Relaxed structures: ZnTe/MgSe on Zn0.25Cd0.75Se(001)

Each layer is strained to the substrate's lattice, and an alloy is one quasirandom cell.

A superlattice of the two layers (Mg6Se6Te6Zn6), relaxed in r2SCAN:
24
Lattice="4.2412 0 0 0 4.2412 0 0 0 36.1169" pbc="T T T"
Zn 0 0 0.761
Te 2.121 0 2.306
Zn 2.121 2.121 3.854
Te 0 2.121 5.403
Zn 0 0 6.954
Te 2.121 0 8.502
Zn 2.121 2.121 10.052
Te 0 2.121 11.6
Zn 0 0 13.15
Te 2.121 0 14.696
Zn 2.121 2.121 16.245
Te 0 2.121 17.791
Mg 0 0 19.53
Se 2.121 0 20.988
Mg 2.121 2.121 22.446
Se 0 2.121 23.899
Mg 0 0 25.355
Se 2.121 0 26.809
Mg 2.121 2.121 28.266
Se 0 2.121 29.721
Mg 0 0 31.179
Se 2.121 0 32.634
Mg 2.12 2.121 34.09
Se 0 2.121 35.545
